Relaxed point defects in TiCd14Se16 (P-421m)

Each is one defect in a periodic cell, named by the atoms that it adds and removes. Nearby atoms may have rearranged, and its site needn't be the most stable one. Unless it was free, the lattice is the bulk crystal's, which may come from another functional.

One interstitial Cu atom (Cd56CuSe64Ti4, net moment 0.8 μB), relaxed in r2SCAN+rVV10 with the lattice free:
125
Lattice="-6.0718 -6.0718 0 -6.0666 6.0666 0 18.2075 0.0078 -47.8193" pbc="T T T"
Cd 9.147 -2.983 -47.769
Cd 6.119 0.045 -47.769
Cd 12.09 -0.04 -47.769
Cd 9.062 2.988 -47.769
Se 10.644 -4.525 -46.235
Se 7.552 -1.55 -46.235
Se 13.632 -1.537 -46.235
Se 10.657 1.555 -46.235
Ti 12.138 -3.031 -45.081
Ti 12.141 3.039 -45.069
Se 10.651 -1.544 -43.929
Se 7.559 1.549 -43.929
Se 13.633 1.547 -43.926
Se 10.649 4.53 -43.926
Cd 9.104 -3.033 -42.371
Cd 6.069 0.002 -42.371
Cd 12.141 0.003 -42.371
Cd 9.106 3.039 -42.371
Se 10.599 -4.57 -40.834
Se 7.609 -1.493 -40.837
Se 13.677 -1.492 -40.834
Se 10.601 1.498 -40.837
Cd 6.069 -3.033 -39.338
Cd 3.036 0 -39.254
Cd 9.105 0.003 -39.255
Cd 6.072 3.036 -39.333
Se 7.57 -4.535 -37.763
Se 4.568 -1.532 -37.763
Se 10.636 -1.528 -37.762
Se 7.574 1.533 -37.762
Cd 9.103 -3.032 -36.221
Cd 6.07 0.001 -36.221
Cd 12.14 0.005 -36.221
Cd 9.107 3.037 -36.221
Se 7.589 -1.513 -34.687
Se 4.551 1.515 -34.687
Se 10.62 1.518 -34.687
Se 7.592 4.557 -34.687
Cd 6.069 -3.033 -33.151
Cd 6.072 3.036 -33.153
Cd 3.036 0 -33.142
Cd 9.105 0.003 -33.142
Se 4.554 -1.518 -31.611
Se 1.517 1.518 -31.611
Se 7.586 1.521 -31.612
Se 4.557 4.551 -31.612
Cd 3.034 -3.035 -30.072
Cd 0.001 -0.001 -30.072
Cd 6.071 0.002 -30.072
Cd 3.037 3.035 -30.072
Se 4.55 -4.552 -28.535
Se 1.518 -1.518 -28.535
Se 7.588 -1.515 -28.535
Se 4.554 1.518 -28.535
Cd 6.069 -3.033 -26.999
Cd 3.036 0 -26.998
Cd 9.105 0.003 -26.997
Cd 6.072 3.036 -26.998
Se 4.553 -1.517 -25.46
Se 1.519 1.517 -25.46
Se 7.588 1.52 -25.459
Se 4.555 4.552 -25.459
Cd 3.035 -3.034 -23.924
Cd 0.002 -0.001 -23.924
Cd 6.069 0.001 -23.924
Cd 3.037 3.034 -23.924
Se 1.519 -1.517 -22.383
Se -1.515 1.516 -22.384
Se 4.552 1.517 -22.383
Se 1.519 4.55 -22.384
Cd 0 -3.036 -20.852
Cd -3.033 -0.003 -20.852
Cd 3.036 0 -20.845
Cd 0.002 3.033 -20.848
Se 1.517 -4.553 -19.31
Se -1.517 -1.519 -19.31
Se 4.553 -1.517 -19.304
Se 1.518 1.517 -19.304
Cd 3.033 -3.038 -17.775
Cd -0.002 -0.002 -17.775
Cd 6.073 0.002 -17.775
Cd 3.038 3.038 -17.775
Se 1.515 -1.521 -16.232
Se -1.521 1.51 -16.228
Se 4.556 1.521 -16.232
Se 1.526 4.557 -16.228
Cd 0 -3.036 -14.697
Cd -3.033 -0.003 -14.684
Cd 3.036 0 -14.71
Cd 0.002 3.033 -14.711
Se 1.519 1.517 -13.165
Se -1.514 4.55 -13.165
Se -1.513 -1.523 -13.142
Se -4.554 1.518 -13.142
Cd -3.039 -3.048 -11.626
Cd -6.079 -0.008 -11.626
Cd 0.012 0.003 -11.626
Cd -3.028 3.043 -11.626
Se -1.543 -4.579 -10.069
Se -4.556 -1.525 -10.084
Se 1.543 -1.493 -10.069
Se -1.511 1.52 -10.084
Cd 0 -3.036 -8.608
Cd -3.033 -0.003 -8.569
Cd 0.002 3.033 -8.553
Cd 3.036 0 -8.479
Se -4.574 -4.534 -6.959
Se -7.565 -1.543 -6.959
Se -1.507 -1.529 -7.044
Se -4.56 1.524 -7.044
Cd -3.023 -2.994 -5.476
Cd -6.025 0.008 -5.476
Cd -0.042 -0.013 -5.476
Cd -3.044 2.989 -5.476
Se -4.498 -1.467 -3.879
Se -7.561 1.537 -3.937
Se -1.569 1.462 -3.879
Se -4.573 4.525 -3.937
Ti -9.103 -0.005 -2.733
Ti -3.033 -0.003 -2.695
Cu -6.067 3.031 -2.712
Se -4.522 -4.585 -1.548
Se -7.616 -1.492 -1.548
Se -1.525 -1.511 -1.494
Se -4.542 1.506 -1.494
